Relaxed surfaces of AgPd7O12 (P2/m)

Miller indices refer to the conventional cell with roughly a = 6.2 Å, b = 3.1 Å, c = 37.7 Å, beta = 108.2°. A slab's termination, or an adsorbate's site, needn't be the most stable one. Unless it was free, the lattice is the bulk crystal's, which may come from another functional.

A (001) slab (3 Ag, 36 O and 21 Pd atoms), relaxed in RPBE with the first 30 atoms held:
60
Lattice="3.1445 0 0 0 6.3642 0 0 0 49.4809" pbc="T T F"
O 0 0.822 5.472
Pd 1.572 2.051 5.568
O 0 3.288 5.636
Ag 0 5.241 6.426
O 0 6.041 8.504
O 1.572 3.39 8.943
Pd 0 2.266 9.668
Pd 1.572 5.422 9.659
O 1.572 1.086 10.462
O 0 4.715 10.73
O 0 2.557 12.236
Pd 1.572 1.332 12.666
Pd 0 4.498 12.692
O 0 0.093 13.106
O 1.572 1.625 14.71
O 0 4.272 14.684
Ag 0 0.262 15.709
Pd 1.572 3.441 15.707
O 0 2.61 16.732
O 1.572 5.262 16.698
O 0 0.433 18.317
Pd 0 2.393 18.729
Pd 1.572 5.552 18.741
O 0 4.331 19.167
O 0 2.213 20.705
O 1.572 5.788 20.922
Pd 1.572 1.462 21.757
Pd 0 4.644 21.75
O 1.572 3.509 22.577
O 0 0.71 22.814
O 0 4.945 24.371
Pd 0 0.532 24.796
Pd 1.572 3.714 24.796
O 0 2.484 25.22
O 0 0.354 26.779
O 1.572 3.92 27.013
Pd 0 2.785 27.841
Pd 1.572 5.967 27.836
O 1.572 1.642 28.671
O 0 5.217 28.888
O 0 3.099 30.428
Pd 1.572 1.878 30.853
Pd 0 5.038 30.864
O 0 0.634 31.275
O 1.572 2.166 32.898
O 0 4.823 32.86
Ag 0 0.81 33.889
Pd 1.572 3.992 33.885
O 0 3.162 34.91
O 1.572 5.819 34.875
O 0 0.989 36.504
Pd 0 2.95 36.907
Pd 1.572 6.111 36.926
O 0 4.882 37.333
O 0 2.726 38.872
O 1.572 6.336 39.126
Pd 1.572 2.001 39.943
Pd 0 5.158 39.9
O 1.572 4.062 40.635
O 0 1.323 40.99

A (001) slab (3 Ag, 36 O and 21 Pd atoms), relaxed in RPBE with the first 30 atoms held:
60
Lattice="3.1445 0 0 0 6.3642 0 0 0 49.4809" pbc="T T F"
O 0 1.317 5.983
O 1.572 4.039 6.35
Pd 1.572 1.981 7.038
Pd 0 5.137 7.081
O 1.572 6.319 7.848
O 0 2.692 8.116
O 0 4.867 9.623
Pd 0 2.926 10.079
Pd 1.572 6.092 10.053
O 0 0.967 10.493
O 0 3.152 12.071
O 1.572 5.799 12.097
Ag 0 0.798 13.097
Pd 1.572 3.983 13.094
O 1.572 2.162 14.085
O 0 4.814 14.119
O 0 0.627 15.704
Pd 1.572 1.872 16.128
Pd 0 5.031 16.117
O 0 3.093 16.554
O 0 5.211 18.092
O 1.572 1.636 18.309
Pd 0 2.78 19.138
Pd 1.572 5.962 19.144
O 1.572 3.915 19.964
O 0 0.349 20.201
O 0 2.482 21.758
Pd 0 0.53 22.184
Pd 1.572 3.712 22.184
O 0 4.942 22.61
O 0 0.708 24.166
O 1.572 3.505 24.402
Pd 1.572 1.458 25.223
Pd 0 4.641 25.23
O 1.572 5.784 26.059
O 0 2.208 26.275
O 0 4.325 27.815
Pd 1.572 5.546 28.24
Pd 0 2.386 28.252
O 0 0.426 28.663
O 0 2.601 30.248
O 1.572 5.256 30.283
Ag 0 0.253 31.275
Pd 1.572 3.432 31.273
O 1.572 1.615 32.271
O 0 4.261 32.296
O 0 0.081 33.88
Pd 1.572 1.319 34.321
Pd 0 4.489 34.287
O 0 2.549 34.736
O 0 4.745 36.243
O 1.572 1.059 36.567
Pd 0 2.255 37.302
Pd 1.572 5.388 37.347
O 1.572 3.376 38.023
O 0 5.957 38.521
Ag 0 5.07 40.55
O 0 3.113 41.335
Pd 1.572 1.875 41.421
O 0 0.646 41.538

A (001) slab with OH added as an adsorbate (6 Ag, 1 H, 73 O and 42 Pd atoms), relaxed in RPBE with the first 60 atoms held:
122
Lattice="6.289 0 0 0 6.3642 0 0 0 49.4809" pbc="T T F"
O 0 0.822 5.472
O 3.145 0.822 5.472
Pd 1.572 2.051 5.568
Pd 4.717 2.051 5.568
O 0 3.288 5.636
O 3.145 3.288 5.636
Ag 0 5.241 6.426
Ag 3.145 5.241 6.426
O 0 6.041 8.504
O 3.145 6.041 8.504
O 1.572 3.39 8.943
O 4.717 3.39 8.943
Pd 0 2.266 9.668
Pd 3.145 2.266 9.668
Pd 1.572 5.422 9.659
Pd 4.717 5.422 9.659
O 1.572 1.086 10.462
O 4.717 1.086 10.462
O 0 4.715 10.73
O 3.145 4.715 10.73
O 0 2.557 12.236
O 3.145 2.557 12.236
Pd 1.572 1.332 12.666
Pd 4.717 1.332 12.666
Pd 0 4.498 12.692
Pd 3.145 4.498 12.692
O 0 0.093 13.106
O 3.145 0.093 13.106
O 1.572 1.625 14.71
O 4.717 1.625 14.71
O 0 4.272 14.684
O 3.145 4.272 14.684
Ag 0 0.262 15.709
Ag 3.145 0.262 15.709
Pd 1.572 3.441 15.707
Pd 4.717 3.441 15.707
O 0 2.61 16.732
O 3.145 2.61 16.732
O 1.572 5.262 16.698
O 4.717 5.262 16.698
O 0 0.433 18.317
O 3.145 0.433 18.317
Pd 0 2.393 18.729
Pd 3.145 2.393 18.729
Pd 1.572 5.552 18.741
Pd 4.717 5.552 18.741
O 0 4.331 19.167
O 3.145 4.331 19.167
O 0 2.213 20.705
O 3.145 2.213 20.705
O 1.572 5.788 20.922
O 4.717 5.788 20.922
Pd 1.572 1.462 21.757
Pd 4.717 1.462 21.757
Pd 0 4.644 21.75
Pd 3.145 4.644 21.75
O 1.572 3.509 22.577
O 4.717 3.509 22.577
O 0 0.71 22.814
O 3.145 0.71 22.814
O 3.144 4.942 24.37
O 6.288 4.942 24.37
Pd 3.144 0.528 24.796
Pd 6.288 0.528 24.796
Pd 1.571 3.711 24.795
Pd 4.716 3.711 24.795
O 3.144 2.48 25.22
O 6.288 2.48 25.22
O 3.143 0.347 26.778
O 6.287 0.347 26.778
O 1.57 3.913 27.012
O 4.715 3.913 27.012
Pd 3.143 2.776 27.84
Pd 6.287 2.776 27.84
Pd 1.57 5.959 27.834
Pd 4.715 5.959 27.834
O 1.57 1.631 28.669
O 4.715 1.631 28.669
O 3.143 5.207 28.885
O 6.287 5.207 28.886
O 3.142 3.087 30.425
O 6.286 3.087 30.425
Pd 1.569 1.865 30.85
Pd 4.714 1.865 30.85
Pd 3.142 5.025 30.861
Pd 6.286 5.025 30.862
O 3.142 0.621 31.274
O 6.286 0.621 31.274
O 1.566 2.151 32.893
O 4.715 2.151 32.893
O 3.141 4.807 32.856
O 6.285 4.807 32.859
Ag 3.141 0.787 33.882
Ag 6.285 0.791 33.888
Pd 1.567 3.974 33.882
Pd 4.714 3.974 33.882
O 3.14 3.141 34.898
O 6.285 3.146 34.913
O 1.567 5.789 34.879
O 4.714 5.789 34.879
O 3.14 0.955 36.481
O 6.284 0.957 36.494
Pd 3.141 2.912 36.883
Pd 6.284 2.914 36.908
Pd 1.568 6.082 36.93
Pd 4.71 6.082 36.93
O 3.139 4.853 37.341
O 6.284 4.852 37.355
O 3.14 2.684 38.839
O 6.281 2.604 38.859
O 1.565 6.334 39.182
O 4.708 6.331 39.182
Pd 6.284 5.118 39.889
Pd 3.137 5.154 39.938
Pd 1.595 2.01 39.96
Pd 4.675 2.003 39.952
O 1.563 4.025 40.632
O 4.718 4.014 40.636
O 3.136 1.445 41.069
O 6.277 1.42 41.199
H 6.103 2.934 42.353
O 6.259 1.974 42.514

A (001) slab with OH added as an adsorbate (6 Ag, 1 H, 73 O and 42 Pd atoms), relaxed in RPBE with the first 60 atoms held:
122
Lattice="6.289 0 0 0 6.3642 0 0 0 49.4809" pbc="T T F"
O 0 0.822 5.472
O 3.145 0.822 5.472
Pd 1.572 2.051 5.568
Pd 4.717 2.051 5.568
O 0 3.288 5.636
O 3.145 3.288 5.636
Ag 0 5.241 6.426
Ag 3.145 5.241 6.426
O 0 6.041 8.504
O 3.145 6.041 8.504
O 1.572 3.39 8.943
O 4.717 3.39 8.943
Pd 0 2.266 9.668
Pd 3.145 2.266 9.668
Pd 1.572 5.422 9.659
Pd 4.717 5.422 9.659
O 1.572 1.086 10.462
O 4.717 1.086 10.462
O 0 4.715 10.73
O 3.145 4.715 10.73
O 0 2.557 12.236
O 3.145 2.557 12.236
Pd 1.572 1.332 12.666
Pd 4.717 1.332 12.666
Pd 0 4.498 12.692
Pd 3.145 4.498 12.692
O 0 0.093 13.106
O 3.145 0.093 13.106
O 1.572 1.625 14.71
O 4.717 1.625 14.71
O 0 4.272 14.684
O 3.145 4.272 14.684
Ag 0 0.262 15.709
Ag 3.145 0.262 15.709
Pd 1.572 3.441 15.707
Pd 4.717 3.441 15.707
O 0 2.61 16.732
O 3.145 2.61 16.732
O 1.572 5.262 16.698
O 4.717 5.262 16.698
O 0 0.433 18.317
O 3.145 0.433 18.317
Pd 0 2.393 18.729
Pd 3.145 2.393 18.729
Pd 1.572 5.552 18.741
Pd 4.717 5.552 18.741
O 0 4.331 19.167
O 3.145 4.331 19.167
O 0 2.213 20.705
O 3.145 2.213 20.705
O 1.572 5.788 20.922
O 4.717 5.788 20.922
Pd 1.572 1.462 21.757
Pd 4.717 1.462 21.757
Pd 0 4.644 21.75
Pd 3.145 4.644 21.75
O 1.572 3.509 22.577
O 4.717 3.509 22.577
O 0 0.71 22.814
O 3.145 0.71 22.814
O 0.001 4.946 24.371
O 3.145 4.946 24.371
Pd 0.001 0.533 24.796
Pd 3.145 0.533 24.796
Pd 1.573 3.715 24.795
Pd 4.718 3.715 24.795
O 0.001 2.484 25.22
O 3.145 2.484 25.22
O 0.002 0.356 26.778
O 3.146 0.355 26.778
O 1.574 3.922 27.012
O 4.718 3.923 27.012
Pd 0.002 2.786 27.84
Pd 3.146 2.786 27.84
Pd 1.574 5.969 27.835
Pd 4.718 5.969 27.835
O 1.574 1.642 28.67
O 4.718 1.642 28.67
O 0.002 5.219 28.887
O 3.146 5.219 28.887
O 0.002 3.101 30.424
O 3.147 3.101 30.425
Pd 1.574 1.88 30.851
Pd 4.719 1.88 30.851
Pd 0.002 5.04 30.863
Pd 3.147 5.04 30.863
O 0.002 0.636 31.275
O 3.147 0.636 31.276
O 1.572 2.171 32.894
O 4.722 2.171 32.894
O 0.003 4.824 32.86
O 3.147 4.824 32.858
Ag 0.002 0.811 33.887
Ag 3.147 0.805 33.878
Pd 1.573 3.993 33.884
Pd 4.721 3.993 33.885
O 0.003 3.166 34.918
O 3.146 3.162 34.9
O 1.571 5.807 34.88
O 4.723 5.807 34.881
O 0.002 0.984 36.496
O 3.149 0.976 36.468
Pd 3.155 2.929 36.884
Pd 6.287 2.94 36.918
Pd 1.576 6.108 36.928
Pd 4.718 6.108 36.929
O 3.148 4.874 37.34
O 0.002 4.878 37.375
O 3.158 2.689 38.842
O 6.28 2.669 38.876
O 1.567 0.011 39.171
O 4.72 0.007 39.176
Pd 0 5.143 39.867
Pd 3.146 5.187 39.914
Pd 1.598 2.039 39.958
Pd 4.682 2.033 39.971
O 1.588 4.062 40.604
O 4.698 4.058 40.606
O 3.129 1.449 41.083
O 0.025 1.724 41.33
O 6.275 0.399 41.908
H 0.82 0.401 42.429

A (001) slab with OH added as an adsorbate (6 Ag, 1 H, 73 O and 42 Pd atoms), relaxed in RPBE with the first 60 atoms held:
122
Lattice="6.289 0 0 0 6.3642 0 0 0 49.4809" pbc="T T F"
O 0 1.317 5.983
O 3.145 1.317 5.983
O 1.572 4.039 6.35
O 4.717 4.039 6.35
Pd 1.572 1.981 7.038
Pd 4.717 1.981 7.038
Pd 0 5.137 7.081
Pd 3.145 5.137 7.081
O 1.572 6.319 7.848
O 4.717 6.319 7.848
O 0 2.692 8.116
O 3.145 2.692 8.116
O 0 4.867 9.623
O 3.145 4.867 9.623
Pd 0 2.926 10.079
Pd 3.145 2.926 10.079
Pd 1.572 6.092 10.053
Pd 4.717 6.092 10.053
O 0 0.967 10.493
O 3.145 0.967 10.493
O 0 3.152 12.071
O 3.145 3.152 12.071
O 1.572 5.799 12.097
O 4.717 5.799 12.097
Ag 0 0.798 13.097
Ag 3.145 0.798 13.097
Pd 1.572 3.983 13.094
Pd 4.717 3.983 13.094
O 1.572 2.162 14.085
O 4.717 2.162 14.085
O 0 4.814 14.119
O 3.145 4.814 14.119
O 0 0.627 15.704
O 3.145 0.627 15.704
Pd 1.572 1.872 16.128
Pd 4.717 1.872 16.128
Pd 0 5.031 16.117
Pd 3.145 5.031 16.117
O 0 3.093 16.554
O 3.145 3.093 16.554
O 0 5.211 18.092
O 3.145 5.211 18.092
O 1.572 1.636 18.309
O 4.717 1.636 18.309
Pd 0 2.78 19.138
Pd 3.145 2.78 19.138
Pd 1.572 5.962 19.144
Pd 4.717 5.962 19.144
O 1.572 3.915 19.964
O 4.717 3.915 19.964
O 0 0.349 20.201
O 3.145 0.349 20.201
O 0 2.482 21.758
O 3.145 2.482 21.758
Pd 0 0.53 22.184
Pd 3.145 0.53 22.184
Pd 1.572 3.712 22.184
Pd 4.717 3.712 22.184
O 0 4.942 22.61
O 3.145 4.942 22.61
O -0.001 0.71 24.166
O 3.144 0.71 24.166
O 1.572 3.507 24.4
O 4.716 3.507 24.4
Pd 1.572 1.461 25.223
Pd 4.716 1.461 25.223
Pd 3.144 4.644 25.229
Pd 6.288 4.644 25.229
O 1.571 5.789 26.058
O 4.716 5.789 26.058
O 3.144 2.212 26.274
O 6.288 2.212 26.274
O 3.143 4.331 27.812
O 6.287 4.331 27.813
Pd 1.571 5.553 28.238
Pd 4.715 5.553 28.238
Pd 3.143 2.393 28.25
Pd 6.287 2.393 28.251
O 3.143 0.433 28.663
O 6.287 0.433 28.663
O 3.142 2.61 30.246
O 6.286 2.61 30.247
O 1.57 5.264 30.279
O 4.715 5.264 30.279
Ag 3.142 0.266 31.268
Ag 6.286 0.266 31.268
Pd 1.569 3.443 31.272
Pd 4.714 3.443 31.272
O 1.569 1.636 32.271
O 4.713 1.636 32.272
O 3.142 4.27 32.294
O 6.286 4.27 32.298
O 3.141 0.1 33.86
O 6.285 0.102 33.86
Pd 1.569 1.334 34.319
Pd 4.713 1.334 34.32
Pd 3.141 4.514 34.285
Pd 6.285 4.518 34.291
O 3.141 2.569 34.756
O 6.285 2.57 34.756
O 3.14 4.835 36.225
O 6.283 4.83 36.237
O 1.571 1.053 36.604
O 4.709 1.054 36.605
Pd 3.139 2.269 37.281
Pd 6.285 2.272 37.274
Pd 1.574 5.409 37.385
Pd 4.705 5.41 37.384
O 1.567 3.387 37.974
O 4.713 3.389 37.974
O 3.139 5.613 38.684
O 6.285 5.598 38.657
O 1.558 1.346 39.999
O 4.702 1.349 39.99
Pd 6.274 0.149 40.47
Pd 3.132 0.187 40.548
Ag 1.577 3.362 40.643
Ag 4.702 3.371 40.581
O 4.724 5.399 41.127
O 1.544 5.412 41.162
O 3.161 1.122 42.306
H 2.633 0.555 42.901

A (001) slab with O2H added as an adsorbate (6 Ag, 1 H, 74 O and 42 Pd atoms), relaxed in RPBE with the first 60 atoms held:
123
Lattice="6.289 0 0 0 6.3642 0 0 0 49.4809" pbc="T T F"
O 0 0.822 5.472
O 3.145 0.822 5.472
Pd 1.572 2.051 5.568
Pd 4.717 2.051 5.568
O 0 3.288 5.636
O 3.145 3.288 5.636
Ag 0 5.241 6.426
Ag 3.145 5.241 6.426
O 0 6.041 8.504
O 3.145 6.041 8.504
O 1.572 3.39 8.943
O 4.717 3.39 8.943
Pd 0 2.266 9.668
Pd 3.145 2.266 9.668
Pd 1.572 5.422 9.659
Pd 4.717 5.422 9.659
O 1.572 1.086 10.462
O 4.717 1.086 10.462
O 0 4.715 10.73
O 3.145 4.715 10.73
O 0 2.557 12.236
O 3.145 2.557 12.236
Pd 1.572 1.332 12.666
Pd 4.717 1.332 12.666
Pd 0 4.498 12.692
Pd 3.145 4.498 12.692
O 0 0.093 13.106
O 3.145 0.093 13.106
O 1.572 1.625 14.71
O 4.717 1.625 14.71
O 0 4.272 14.684
O 3.145 4.272 14.684
Ag 0 0.262 15.709
Ag 3.145 0.262 15.709
Pd 1.572 3.441 15.707
Pd 4.717 3.441 15.707
O 0 2.61 16.732
O 3.145 2.61 16.732
O 1.572 5.262 16.698
O 4.717 5.262 16.698
O 0 0.433 18.317
O 3.145 0.433 18.317
Pd 0 2.393 18.729
Pd 3.145 2.393 18.729
Pd 1.572 5.552 18.741
Pd 4.717 5.552 18.741
O 0 4.331 19.167
O 3.145 4.331 19.167
O 0 2.213 20.705
O 3.145 2.213 20.705
O 1.572 5.788 20.922
O 4.717 5.788 20.922
Pd 1.572 1.462 21.757
Pd 4.717 1.462 21.757
Pd 0 4.644 21.75
Pd 3.145 4.644 21.75
O 1.572 3.509 22.577
O 4.717 3.509 22.577
O 0 0.71 22.814
O 3.145 0.71 22.814
O 0.001 4.945 24.371
O 3.145 4.945 24.371
Pd 0.001 0.532 24.796
Pd 3.145 0.532 24.796
Pd 1.573 3.714 24.795
Pd 4.717 3.714 24.795
O 0 2.484 25.22
O 3.145 2.484 25.22
O 0.001 0.354 26.778
O 3.146 0.354 26.778
O 1.573 3.921 27.012
O 4.718 3.921 27.012
Pd 0.001 2.785 27.841
Pd 3.146 2.785 27.84
Pd 1.573 5.967 27.835
Pd 4.718 5.967 27.835
O 1.574 1.64 28.67
O 4.718 1.64 28.67
O 0.001 5.217 28.887
O 3.146 5.217 28.886
O 0.001 3.099 30.425
O 3.146 3.099 30.425
Pd 1.573 1.877 30.851
Pd 4.718 1.877 30.851
Pd 0.001 5.037 30.863
Pd 3.146 5.037 30.862
O 0.001 0.633 31.275
O 3.146 0.633 31.275
O 1.572 2.167 32.893
O 4.721 2.167 32.893
O 0.001 4.821 32.86
O 3.146 4.821 32.858
Ag 0.002 0.806 33.887
Ag 3.146 0.801 33.879
Pd 1.572 3.989 33.884
Pd 4.72 3.989 33.884
O 0 3.162 34.917
O 3.147 3.158 34.9
O 1.571 5.802 34.881
O 4.719 5.802 34.88
O 0.002 0.977 36.492
O 3.143 0.97 36.473
Pd 0.006 2.931 36.915
Pd 3.133 2.922 36.886
Pd 1.574 6.101 36.93
Pd 4.718 6.102 36.929
O 3.145 4.868 37.345
O 0.001 4.871 37.363
O 3.133 2.671 38.839
O 0.018 2.644 38.871
O 4.734 0.004 39.178
O 1.575 6.361 39.184
Pd 0.008 5.134 39.87
Pd 3.153 5.175 39.905
Pd 1.614 2.027 39.98
Pd 4.701 2.038 39.966
O 1.599 4.056 40.601
O 4.709 4.06 40.594
O 3.168 1.459 41.098
O 6.264 1.78 41.319
O 6.202 0.54 42.079
H 4.532 0.797 42.936
O 5.461 0.83 43.265

A (001) slab with O2H added as an adsorbate (6 Ag, 1 H, 74 O and 42 Pd atoms), relaxed in RPBE with the first 60 atoms held:
123
Lattice="6.289 0 0 0 6.3642 0 0 0 49.4809" pbc="T T F"
O 0 0.822 5.472
O 3.145 0.822 5.472
Pd 1.572 2.051 5.568
Pd 4.717 2.051 5.568
O 0 3.288 5.636
O 3.145 3.288 5.636
Ag 0 5.241 6.426
Ag 3.145 5.241 6.426
O 0 6.041 8.504
O 3.145 6.041 8.504
O 1.572 3.39 8.943
O 4.717 3.39 8.943
Pd 0 2.266 9.668
Pd 3.145 2.266 9.668
Pd 1.572 5.422 9.659
Pd 4.717 5.422 9.659
O 1.572 1.086 10.462
O 4.717 1.086 10.462
O 0 4.715 10.73
O 3.145 4.715 10.73
O 0 2.557 12.236
O 3.145 2.557 12.236
Pd 1.572 1.332 12.666
Pd 4.717 1.332 12.666
Pd 0 4.498 12.692
Pd 3.145 4.498 12.692
O 0 0.093 13.106
O 3.145 0.093 13.106
O 1.572 1.625 14.71
O 4.717 1.625 14.71
O 0 4.272 14.684
O 3.145 4.272 14.684
Ag 0 0.262 15.709
Ag 3.145 0.262 15.709
Pd 1.572 3.441 15.707
Pd 4.717 3.441 15.707
O 0 2.61 16.732
O 3.145 2.61 16.732
O 1.572 5.262 16.698
O 4.717 5.262 16.698
O 0 0.433 18.317
O 3.145 0.433 18.317
Pd 0 2.393 18.729
Pd 3.145 2.393 18.729
Pd 1.572 5.552 18.741
Pd 4.717 5.552 18.741
O 0 4.331 19.167
O 3.145 4.331 19.167
O 0 2.213 20.705
O 3.145 2.213 20.705
O 1.572 5.788 20.922
O 4.717 5.788 20.922
Pd 1.572 1.462 21.757
Pd 4.717 1.462 21.757
Pd 0 4.644 21.75
Pd 3.145 4.644 21.75
O 1.572 3.509 22.577
O 4.717 3.509 22.577
O 0 0.71 22.814
O 3.145 0.71 22.814
O 0.001 4.946 24.371
O 3.145 4.946 24.371
Pd 0.001 0.533 24.796
Pd 3.145 0.533 24.796
Pd 1.573 3.715 24.796
Pd 4.718 3.715 24.796
O 0.001 2.485 25.221
O 3.145 2.485 25.221
O 0.002 0.356 26.779
O 3.146 0.356 26.778
O 1.574 3.923 27.013
O 4.718 3.923 27.013
Pd 0.002 2.787 27.841
Pd 3.146 2.787 27.841
Pd 1.574 5.97 27.835
Pd 4.719 5.97 27.835
O 1.574 1.643 28.671
O 4.719 1.643 28.671
O 0.002 5.22 28.888
O 3.146 5.22 28.887
O 0.003 3.102 30.427
O 3.147 3.102 30.427
Pd 1.575 1.881 30.853
Pd 4.719 1.881 30.852
Pd 0.002 5.041 30.864
Pd 3.147 5.041 30.863
O 0.002 0.637 31.277
O 3.147 0.637 31.277
O 1.573 2.171 32.897
O 4.721 2.17 32.896
O 0.003 4.825 32.861
O 3.147 4.826 32.859
Ag 0.002 0.812 33.889
Ag 3.147 0.808 33.884
Pd 1.573 3.995 33.885
Pd 4.72 3.995 33.885
O 0.003 3.168 34.916
O 3.146 3.164 34.903
O 1.573 5.812 34.88
O 4.721 5.811 34.881
O 0.001 0.984 36.495
O 3.149 0.982 36.484
Pd 3.159 2.937 36.89
Pd 6.285 2.94 36.912
Pd 1.573 6.109 36.93
Pd 4.718 6.11 36.933
O 3.148 4.88 37.341
O 0.001 4.879 37.357
O 3.159 2.72 38.85
O 6.276 2.647 38.865
O 4.71 0.003 39.179
O 1.564 6.363 39.167
Pd 1.592 2.032 39.948
Pd 6.28 5.147 39.888
Pd 3.136 5.179 39.914
Pd 4.678 2.044 39.974
O 1.571 4.058 40.607
O 4.703 4.067 40.622
O 3.127 1.478 41.091
O 0.034 1.39 41.171
O 0.109 2.016 42.513
H 1.867 1.51 42.98
O 0.976 1.2 43.276

A (001) slab (6 Ag, 72 O and 42 Pd atoms), relaxed in RPBE with the first 60 atoms held:
120
Lattice="6.289 0 0 0 6.3642 0 0 0 49.4809" pbc="T T F"
O 0 0.822 5.472
O 3.145 0.822 5.472
Pd 1.572 2.051 5.568
Pd 4.717 2.051 5.568
O 0 3.288 5.636
O 3.145 3.288 5.636
Ag 0 5.241 6.426
Ag 3.145 5.241 6.426
O 0 6.041 8.504
O 3.145 6.041 8.504
O 1.572 3.39 8.943
O 4.717 3.39 8.943
Pd 0 2.266 9.668
Pd 3.145 2.266 9.668
Pd 1.572 5.422 9.659
Pd 4.717 5.422 9.659
O 1.572 1.086 10.462
O 4.717 1.086 10.462
O 0 4.715 10.73
O 3.145 4.715 10.73
O 0 2.557 12.236
O 3.145 2.557 12.236
Pd 1.572 1.332 12.666
Pd 4.717 1.332 12.666
Pd 0 4.498 12.692
Pd 3.145 4.498 12.692
O 0 0.093 13.106
O 3.145 0.093 13.106
O 1.572 1.625 14.71
O 4.717 1.625 14.71
O 0 4.272 14.684
O 3.145 4.272 14.684
Ag 0 0.262 15.709
Ag 3.145 0.262 15.709
Pd 1.572 3.441 15.707
Pd 4.717 3.441 15.707
O 0 2.61 16.732
O 3.145 2.61 16.732
O 1.572 5.262 16.698
O 4.717 5.262 16.698
O 0 0.433 18.317
O 3.145 0.433 18.317
Pd 0 2.393 18.729
Pd 3.145 2.393 18.729
Pd 1.572 5.552 18.741
Pd 4.717 5.552 18.741
O 0 4.331 19.167
O 3.145 4.331 19.167
O 0 2.213 20.705
O 3.145 2.213 20.705
O 1.572 5.788 20.922
O 4.717 5.788 20.922
Pd 1.572 1.462 21.757
Pd 4.717 1.462 21.757
Pd 0 4.644 21.75
Pd 3.145 4.644 21.75
O 1.572 3.509 22.577
O 4.717 3.509 22.577
O 0 0.71 22.814
O 3.145 0.71 22.814
O 0 4.935 24.368
O 3.145 4.935 24.368
Pd 0 0.521 24.794
Pd 3.145 0.521 24.794
Pd 1.573 3.703 24.793
Pd 4.717 3.703 24.793
O 0 2.472 25.22
O 3.145 2.472 25.22
O 0.001 0.333 26.775
O 3.145 0.333 26.775
O 1.573 3.898 27.009
O 4.718 3.898 27.009
Pd 0.001 2.758 27.835
Pd 3.145 2.758 27.835
Pd 1.573 5.941 27.83
Pd 4.718 5.941 27.83
O 1.573 1.61 28.662
O 4.718 1.61 28.662
O 0.001 5.186 28.88
O 3.146 5.186 28.88
O 0.002 3.061 30.418
O 3.146 3.061 30.418
Pd 1.574 1.839 30.844
Pd 4.718 1.839 30.844
Pd 0.002 4.999 30.855
Pd 3.146 4.999 30.855
O 0.002 0.594 31.267
O 3.146 0.595 31.267
O 1.574 2.121 32.888
O 4.719 2.121 32.888
O 0.002 4.777 32.85
O 3.147 4.777 32.85
Ag 0.003 0.761 33.879
Ag 3.147 0.761 33.878
Pd 1.575 3.943 33.875
Pd 4.719 3.943 33.874
O 0.003 3.109 34.898
O 3.147 3.109 34.898
O 1.576 5.767 34.866
O 4.719 5.767 34.865
O 0.004 0.931 36.492
O 3.148 0.931 36.493
Pd 0.004 2.892 36.894
Pd 3.148 2.892 36.895
Pd 1.576 6.052 36.914
Pd 4.72 6.052 36.914
O 0.004 4.823 37.319
O 3.148 4.823 37.32
O 0.005 2.665 38.859
O 3.149 2.664 38.859
O 1.576 6.271 39.113
O 4.722 6.271 39.114
Pd 1.576 1.935 39.929
Pd 4.722 1.935 39.929
Pd 0.005 5.093 39.889
Pd 3.149 5.093 39.889
O 1.577 3.995 40.624
O 4.722 3.996 40.625
O 0.005 1.254 40.975
O 3.149 1.253 40.975
